Relaxed structures: amorphous Fe60Co20B14Zr6

A learned potential made each cell by melting and quenching, and DFT then relaxed it at 0 K.

A cell of the glass, with its volume free (14 B, 20 Co, 60 Fe and 6 Zr atoms), relaxed in r2SCAN:
100
Lattice="10.4569 0 0 0 10.4569 0 0 0 10.4569" pbc="T T T"
B 0.519 5.132 0.205
Fe 9.62 3.407 0.287
Fe 8.748 9.465 0.508
Fe 0.051 7.449 0.649
Fe 5.741 2.487 0.676
B 7.738 4.829 0.701
B 5.193 9.166 0.869
Zr 2.601 5.919 0.99
Fe 3.574 3.256 1.141
Co 4.169 0.531 1.183
Fe 5.71 5.004 1.195
Fe 8.08 6.917 1.269
Fe 2.955 8.761 1.302
Fe 1.993 1.405 1.477
Fe 0.607 9.652 1.525
Fe 7.835 3.038 1.683
Co 1.043 3.52 1.652
Co 4.788 7.198 1.801
Fe 10.285 5.476 2.074
Co 6.648 8.424 2.088
Zr 6.84 0.547 2.205
Fe 9.589 1.148 2.258
B 9.69 3.512 2.661
Fe 7.99 4.995 2.896
Fe 8.951 8.919 2.891
B 2.465 3.045 2.991
Fe 3.865 4.592 3.137
Fe 0.996 7.666 3.119
Fe 6.058 3.298 3.207
B 9.4 6.864 3.162
Fe 4.525 9.684 3.239
Co 4.111 1.831 3.275
Fe 2.21 10.343 3.303
Fe 5.749 5.847 3.61
Fe 1.687 5.051 3.742
Fe 3.366 7.228 3.691
Fe 0.672 2.205 3.815
B 5.454 7.851 3.8
Fe 8.534 2.462 4.098
B 8.39 0.303 4.204
Fe 7.716 7.051 4.249
Fe 6.824 9.296 4.2
Fe 10.377 10.054 4.317
Zr 9.774 4.998 4.929
B 1.612 6.71 5.017
Co 2.481 3.139 5.107
Co 4.842 3.907 5.191
Co 10.15 7.608 5.183
Fe 2.169 8.82 5.162
Co 3.537 0.638 5.255
Zr 6.315 1.305 5.254
Fe 7.019 4.626 5.327
Co 1.316 0.742 5.65
Co 4.837 9.241 5.578
Fe 3.459 5.825 5.708
Fe 5.86 7.146 5.783
Co 9.294 0.999 6.14
B 4.186 2.301 6.143
Zr 8.024 9.074 6.277
Fe 0.434 2.836 6.553
Fe 8.275 3.076 6.632
Fe 1.304 5.117 6.745
Fe 7.975 6.344 6.798
Fe 0.132 9.31 6.833
B 10.045 6.667 7.131
Fe 1.643 7.424 7.06
Fe 5.826 3.173 7.31
Fe 3.47 3.869 7.296
Co 2.61 1.721 7.37
Fe 4.097 7.767 7.439
Fe 2.628 9.746 7.423
Fe 5.388 5.592 7.547
Fe 4.764 0.893 7.615
B 7.296 4.633 7.603
Fe 5.934 9.32 7.822
Co 7.229 1.237 7.889
Co 0.614 0.768 8.035
Fe 9.538 4.72 7.957
B 6.488 7.411 7.994
Fe 9.392 2.221 8.519
Fe 3.026 5.827 8.494
Fe 8.794 10.2 8.644
Fe 8.848 7.616 8.847
Co 0.735 6.319 8.949
B 5.826 2.175 9.089
Zr 1.534 3.407 9.286
Co 0.351 9.07 9.285
Fe 7.399 3.557 9.404
Fe 6.97 5.943 9.422
Fe 2.407 8 9.466
Fe 4.213 9.53 9.505
Fe 3.855 1.823 9.606
Fe 4.63 4.267 9.568
Fe 2.144 0.148 9.805
Fe 4.754 7.035 9.842
Fe 6.177 0.263 9.923
Co 6.759 8.4 10.048
Co 9.177 5.596 10.098
Fe 10.435 1.016 10.385
Co 8.099 1.405 10.413

A cell of the glass, with its volume free (14 B, 20 Co, 60 Fe and 6 Zr atoms), relaxed in r2SCAN:
100
Lattice="10.4494 0 0 0 10.4494 0 0 0 10.4494" pbc="T T T"
Fe 9.982 7.398 0.038
Fe 4.549 3.842 0.324
Fe 6.949 10.388 0.294
Fe 2.914 6.04 0.46
Zr 0.674 1.762 0.712
Co 3.304 1.907 0.992
Co 1.764 7.993 1.051
Fe 6.566 2.188 1.243
B 5.751 6.904 1.18
B 8.554 8.883 1.287
Fe 0.134 9.641 1.306
Fe 8.779 3.625 1.458
Fe 2.372 4.103 1.643
Fe 8.073 6.713 1.573
Fe 4.852 0.091 1.701
Fe 6.58 4.695 1.729
Fe 0.196 5.786 1.69
Fe 6.439 8.712 1.747
Fe 8.803 0.75 1.867
B 0.333 3.736 2.019
Co 2.305 10.395 2.025
Co 4.367 5.52 2.236
Fe 3.953 8.091 2.222
Co 10.063 7.804 2.526
Fe 4.777 2.915 2.723
B 3.48 1.236 2.945
Fe 6.895 0.37 3.094
Co 1.801 2.36 3.098
Fe 2.212 6.389 3.083
Fe 6.214 6.811 3.144
Fe 0.456 0.399 3.521
Fe 9.787 2.589 3.499
Co 7.278 2.742 3.546
B 3.623 9.95 3.53
Fe 8.024 8.501 3.593
Fe 1.758 8.776 3.571
Co 0.869 4.58 3.743
Zr 8.644 5.38 3.854
Fe 5.396 8.904 4.028
Co 5.788 4.817 4.111
Fe 3.411 4.149 4.201
B 10.121 9.025 4.197
Fe 5.013 0.885 4.285
Fe 4.1 6.843 4.543
Fe 8.797 0.259 4.637
Co 0.215 7.023 4.63
Fe 2.745 1.213 5.007
B 1.665 3.21 5.003
B 6.804 1.48 5.203
B 2.14 7.536 5.202
Co 5.284 3.018 5.441
Fe 6.683 6.808 5.509
Co 3.382 9.316 5.534
Fe 8.575 2.476 5.616
Fe 2.153 5.454 5.674
Fe 8.948 8.338 5.803
Fe 6.689 9.88 5.754
Fe 0.538 1.608 5.884
Fe 10.349 4.098 5.931
Fe 0.843 9.549 5.948
Fe 7.243 4.366 5.968
B 5.141 8.151 6.055
Co 4.671 5.275 6.264
Fe 4.946 1.123 6.668
Fe 2.891 3.249 6.728
Fe 8.961 6.161 6.887
Fe 0.768 7.061 6.852
Fe 3.221 7.35 6.999
Fe 8.85 0.087 7.149
Co 7.199 8.224 7.272
B 9.564 2.074 7.364
Fe 7.037 2.223 7.417
Fe 2.665 0.831 7.466
Fe 4.724 9.415 7.636
Fe 1.181 5.001 7.918
Co 5.331 6.985 7.851
Fe 5.104 3.679 7.98
Fe 6.929 5.376 7.979
Co 2.049 9.061 8.029
Fe 9.093 4.092 8.052
Fe 9.895 8.424 8.147
Fe 0.791 2.717 8.292
Co 6.837 10.331 8.376
Fe 0.427 0.405 8.482
Fe 3.48 5.461 8.542
B 10.064 6.205 8.744
Co 1.553 7.057 9.207
Zr 4.882 1.335 9.433
B 2.271 1.505 9.353
Co 2.683 3.445 9.446
Zr 8.52 1.929 9.616
Zr 7.419 7.773 9.694
B 0.734 9.009 9.742
Co 6.765 3.715 9.781
Fe 9.173 9.874 9.9
Fe 5.56 5.784 9.981
Zr 4.325 8.333 10.008
Fe 8.52 5.284 10.119
Fe 0.398 4.447 10.192
Fe 2.432 10.122 10.166

A cell of the glass, with its volume free (14 B, 20 Co, 60 Fe and 6 Zr atoms), relaxed in r2SCAN:
100
Lattice="10.4622 0 0 0 10.4622 0 0 0 10.4622" pbc="T T T"
B 3.107 1.631 0.215
Fe 5.492 4.776 0.197
Fe 10.113 6.788 0.226
Fe 10.184 3.944 0.262
Fe 4.941 7.386 0.567
Fe 5.259 1.927 0.693
Fe 7.152 9.074 0.913
Co 2.235 10.163 0.924
Fe 3.522 3.524 0.983
Co 8.295 5.149 0.997
Fe 1.654 5.283 0.964
Fe 2.288 7.659 1.073
Fe 4.571 9.664 1.184
Zr 9.963 9.838 1.157
Fe 7.539 1.029 1.324
Fe 1.244 1.88 1.269
Co 6.677 3.481 1.819
Fe 3.874 5.776 1.966
Fe 9.379 2.505 2.124
B 0.734 3.624 2.212
Fe 6.382 5.893 2.201
B 0.38 7.441 2.228
Fe 8.631 7.65 2.226
Fe 10.21 5.347 2.353
B 3.839 7.913 2.473
Co 6.034 8.158 2.74
Zr 3.479 1.309 2.82
B 8.286 5.836 2.92
Fe 2.08 9.085 2.998
Fe 2.546 4.111 3.102
Fe 5.972 10.457 3.079
Co 8.383 10.178 3.302
Co 0.571 0.56 3.488
Co 6.992 1.969 3.498
B 1.175 2.439 3.49
Fe 1.844 6.539 3.531
Co 10.394 8.763 3.749
Fe 8.203 4.11 3.865
Zr 5.265 4.027 3.996
Co 4.151 9.322 4.027
Fe 4.592 6.719 4.056
Fe 9.762 6.5 4.272
Fe 9.172 1.929 4.538
Fe 0.605 4.19 4.458
Fe 7.13 6.539 4.462
Fe 2.872 2.664 5.087
Fe 8.428 8.488 5.119
Fe 6.09 8.651 5.131
Fe 2.29 0.011 5.269
Co 4.886 1.241 5.271
Fe 7.184 0.408 5.377
Fe 3.123 5.175 5.407
Fe 2.869 7.802 5.357
Fe 9.87 10.358 5.686
Fe 7.065 2.745 5.766
Fe 0.674 2.13 5.887
Co 1.011 5.982 5.945
Fe 0.501 8.204 5.934
Fe 9.347 4.072 6.063
Fe 7.122 5.03 6.21
Fe 5.092 6.34 6.336
Co 9.07 6.483 6.481
Fe 4.651 3.489 6.57
Zr 4.454 9.276 7.019
B 1.102 0.494 7.062
B 9.204 8.376 7.14
Fe 3.028 1.49 7.312
Fe 8.798 1.563 7.291
Fe 1.988 3.949 7.262
B 10.442 5.259 7.434
Co 7.042 7.34 7.376
Fe 7.617 9.645 7.353
Co 1.915 9.218 7.496
B 7.879 3.542 7.572
Co 2.708 6.77 7.629
B 3.938 5.08 7.66
Zr 6.011 1.446 7.893
B 0.8 1.91 8.007
Co 9.991 3.412 8.228
Co 0.219 7.273 8.155
Fe 6.092 4.705 8.283
Fe 10.067 9.995 8.256
Fe 8.68 5.411 8.653
Co 4.987 6.811 8.693
Fe 4.129 3.154 9.025
Co 0.913 5.206 9.127
Fe 6.036 8.976 9.22
Fe 1.796 0.567 9.273
Fe 8.672 8.247 9.285
Fe 8.021 0.185 9.511
Fe 4.161 0.281 9.484
Co 3.344 8.44 9.482
Fe 1.765 3.009 9.562
Fe 3.294 5.403 9.666
B 1.77 6.893 9.657
Fe 10.024 1.559 9.848
Fe 0.982 8.769 9.782
Zr 7.737 3.032 9.936
Fe 7.084 6.617 10.048
B 6.107 0.259 10.353

A cell of the glass, with its volume free (14 B, 20 Co, 60 Fe and 6 Zr atoms), relaxed in r2SCAN:
100
Lattice="10.4526 0 0 0 10.4526 0 0 0 10.4526" pbc="T T T"
Co 1.833 3.99 0.016
Fe 1.292 8.235 0.255
Zr 4.569 3.726 0.362
Co 3.759 8.831 0.533
Fe 4.675 0.698 0.758
Fe 6.083 8.615 0.907
Fe 0.293 1.679 1.035
Fe 6.658 2.338 1.072
Co 2.685 2.015 1.202
Zr 0.172 5.971 1.231
Fe 5.106 6.388 1.228
Co 8.916 3.263 1.45
Zr 8.686 8.319 1.562
Co 1.804 9.974 1.82
Fe 8.168 0.64 1.943
Co 2.934 5.071 1.947
Fe 7.654 5.219 1.904
Fe 2.701 7.447 2.127
Fe 1.076 3.613 2.328
B 6.091 0.907 2.475
B 4.73 8.105 2.551
Co 4.693 2.2 2.892
Fe 3.968 10.197 2.894
Fe 5.512 4.49 2.958
Fe 6.375 9.431 2.998
Fe 10.254 10.404 3.039
Fe 0.506 8.149 3.087
Fe 6.522 6.993 3.34
Fe 2.034 1.532 3.407
Co 9.904 2.15 3.357
Fe 7.374 2.671 3.37
Co 9.565 4.397 3.457
Fe 9.112 6.62 3.656
Fe 3.139 3.733 3.799
Fe 1.395 5.75 3.83
Fe 4.041 6.28 3.76
B 1.626 9.934 3.933
Co 8.441 9.036 3.996
Fe 7.464 4.822 4.458
Fe 2.333 8.023 4.607
Fe 4.661 8.498 4.658
B 3.809 1.874 4.791
Fe 8.681 0.818 4.938
Fe 0.978 3.566 4.94
B 6.68 8.47 4.942
Zr 5.976 0.583 5.006
B 0.431 7.188 5.035
Fe 5.266 3.388 5.187
Fe 3.049 0.038 5.319
Fe 0.636 1.102 5.293
B 9.369 7.901 5.321
B 7.235 2.764 5.438
Fe 9.246 2.997 5.635
Fe 9.739 5.49 5.73
Fe 5.523 5.834 5.691
Fe 0.552 9.25 5.735
B 3.748 6.964 5.815
Fe 3.179 4.905 5.905
Co 7.669 6.889 5.853
Fe 8.068 9.307 6.286
Co 2.627 2.663 6.446
Fe 1.631 6.59 6.642
B 4.514 9.836 6.631
Co 5.688 8.131 6.727
Fe 7.577 4.431 6.811
B 0.498 2.332 6.918
Co 4.508 1.345 7.015
Fe 3.05 8.545 6.985
Fe 9.943 7.62 7.236
Co 7.237 1.901 7.282
Fe 1.944 0.555 7.407
Fe 0.616 4.402 7.389
Zr 9.572 0.245 7.826
Zr 5.152 3.833 7.784
Fe 3.943 6.404 7.832
Fe 6.259 10.115 7.842
Fe 9.194 3.075 8.047
Co 6.46 6.115 7.978
Fe 7.654 8.112 8.308
Fe 2.676 4.382 8.388
Co 1.177 8.924 8.392
Fe 8.91 5.821 8.453
Co 3.892 10.025 8.692
Fe 0.937 2.235 9.034
Fe 1.047 6.306 9.028
Co 3.372 2.034 9.095
B 2.936 8.105 9.131
Fe 5.92 1.552 9.321
Fe 5.15 7.86 9.25
B 5.284 5.75 9.596
Fe 9.592 7.961 9.593
Fe 7.377 4.162 9.691
B 5.528 9.891 9.816
Fe 8.588 1.806 10.014
Fe 9.971 4.079 10.007
Fe 2.074 0.202 10.055
Fe 7.611 10.019 10.065
Fe 3.129 6.291 10.262
Fe 7.247 6.577 10.328
Co 10.08 10.171 10.448
